Relaxed structures: Pnma PtSi(100) on P63mc GaN(10-10)

3 cells of PtSi(100) on 4 of GaN(10-10), with [001] along [1-21-3]; the film is strained by +4.3% and −1.5% in the plane and −1.7% along its normal. The learned potential PET-MAD placed the film on the substrate, for up to three pairs of terminations. DFT then relaxed up to 6 Å on each side of the interface, with the rest of the substrate held and the rest of the film rigid, and the same atoms of each slab alone.

The strained slab of Pnma PtSi(100) alone (30 Pt and 30 Si atoms), relaxed in r2SCAN+rVV10:
60
Lattice="3.1824 5.1828 0 -9.5471 5.1828 0 0 0 25.92" pbc="T T F"
Si -1.033 1.357 6.515
Si -4.216 3.084 6.514
Si -7.397 4.813 6.515
Pt -1.971 3.367 7.354
Pt -5.152 5.094 7.354
Pt -8.335 6.822 7.354
Pt 1.043 4.636 7.511
Pt -2.14 6.363 7.511
Pt -5.322 8.091 7.511
Si 0.04 6.593 8.326
Si -3.142 8.321 8.326
Si -6.325 10.048 8.326
Si -0.13 3.148 9.066
Si -3.313 4.876 9.067
Si -6.495 6.604 9.066
Pt 0.66 1.11 10.188
Pt -2.522 2.837 10.188
Pt -5.704 4.565 10.188
Pt 1.036 5.131 10.294
Pt -2.146 6.859 10.294
Pt -5.329 8.587 10.294
Si -1.205 4.791 11.127
Si -4.388 6.519 11.127
Si -7.57 8.246 11.127
Si -1.111 1.358 11.964
Si -4.293 3.086 11.964
Si -7.476 4.813 11.964
Pt -1.996 3.387 12.935
Pt -5.178 5.114 12.935
Pt -8.361 6.842 12.935
Pt 0.745 4.588 12.981
Pt -2.438 6.315 12.981
Pt -5.62 8.043 12.981
Si -0.141 6.616 13.95
Si -3.324 8.344 13.95
Si -6.506 10.071 13.95
Si -0.063 3.179 14.78
Si -3.246 4.906 14.78
Si -6.428 6.634 14.78
Pt -2.307 2.842 15.642
Pt -5.489 4.569 15.642
Pt -8.672 6.297 15.642
Pt 1.226 5.129 15.721
Pt -1.956 6.857 15.721
Pt -5.139 8.584 15.721
Si -1.144 4.811 16.828
Si -4.327 6.539 16.828
Si -7.509 8.266 16.828
Si -1.288 1.385 17.595
Si -4.47 3.112 17.595
Si -7.652 4.84 17.595
Pt 0.903 1.626 18.438
Pt -2.28 3.354 18.438
Pt -5.462 5.081 18.438
Pt 0.715 4.602 18.526
Pt -2.467 6.33 18.526
Pt -5.649 8.058 18.526
Si 2.959 4.877 19.361
Si -0.223 6.604 19.361
Si -3.406 8.332 19.361
